Relaxed crystal structures

La2Ir2Si (C2/c), relaxed in r2SCAN:
{"group": "C2/c", "cell": {"a": 9.921, "b": 5.814, "c": 7.757, "beta": 103.7}, "sites": [["La", "8f", 0.1515, 0.1359, 0.1487], ["Ir", "8f", 0.1245, 0.3642, 0.5092], ["Si", "4e", 0, 0.598, 0.25]]}

La2Ir2Si (C2/c), relaxed in LDA:
{"group": "C2/c", "cell": {"a": 9.731, "b": 5.705, "c": 7.621, "beta": 103.29}, "sites": [["La", "8f", 0.1492, 0.1368, 0.147], ["Ir", "8f", 0.1274, 0.3667, 0.5057], ["Si", "4e", 0, 0.6074, 0.25]]}

La16Ir16Si8S (P1), no spin, relaxed in r2SCAN:
{"group": "P1", "cell": {"a": 9.905, "b": 11.868, "c": 7.8, "alpha": 89.26, "beta": 103.98, "gamma": 91.02}, "sites": [["La", "1a", 0.1515, 0.068, 0.1487], ["La", "1a", 0.1518, 0.5719, 0.1517], ["La", "1a", 0.8558, 0.0681, 0.3799], ["La", "1a", 0.8425, 0.5721, 0.3464], ["La", "1a", 0.8343, 0.453, 0.8536], ["La", "1a", 0.8583, 0.9336, 0.8409], ["La", "1a", 0.1469, 0.435, 0.652], ["La", "1a", 0.1823, 0.903, 0.6262], ["La", "1a", 0.641, 0.3214, 0.1571], ["La", "1a", 0.6599, 0.8255, 0.1394], ["La", "1a", 0.3402, 0.323, 0.3528], ["La", "1a", 0.3577, 0.8145, 0.3203], ["La", "1a", 0.3402, 0.181, 0.8457], ["La", "1a", 0.3534, 0.6762, 0.8573], ["La", "1a", 0.6395, 0.1956, 0.6495], ["La", "1a", 0.6461, 0.6929, 0.6358], ["Ir", "1a", 0.1335, 0.1887, 0.485], ["Ir", "1a", 0.1243, 0.6789, 0.504], ["Ir", "1a", 0.8555, 0.1974, 1.0121], ["Ir", "1a", 0.8716, 0.691, 0.9833], ["Ir", "1a", 0.8784, 0.3214, 0.4916], ["Ir", "1a", 0.8766, 0.8137, 0.4819], ["Ir", "1a", 0.1162, 0.3339, 0.0144], ["Ir", "1a", 0.131, 0.8106, 0.0012], ["Ir", "1a", 0.6218, 0.4388, 0.5076], ["Ir", "1a", 0.6271, 0.9349, 0.5033], ["Ir", "1a", 0.3736, 0.4322, 0.9893], ["Ir", "1a", 0.3867, 0.9268, 0.9812], ["Ir", "1a", 0.3865, 0.0721, 0.4805], ["Ir", "1a", 0.375, 0.5698, 0.491], ["Ir", "1a", 0.6298, 0.0757, 0.0056], ["Ir", "1a", 0.6209, 0.573, 0.0035], ["Si", "1a", -0.001, 0.3057, 0.2523], ["Si", "1a", 0.0043, 0.7986, 0.2429], ["Si", "1a", 0.9662, 0.2365, 0.7766], ["Si", "1a", -0.0031, 0.701, 0.7431], ["Si", "1a", 0.5026, 0.0473, 0.2376], ["Si", "1a", 0.4965, 0.551, 0.2465], ["Si", "1a", 0.4968, 0.4547, 0.7485], ["Si", "1a", 0.5112, 0.9612, 0.7461], ["S", "1a", 0.065, 0.0762, 0.7479]]}
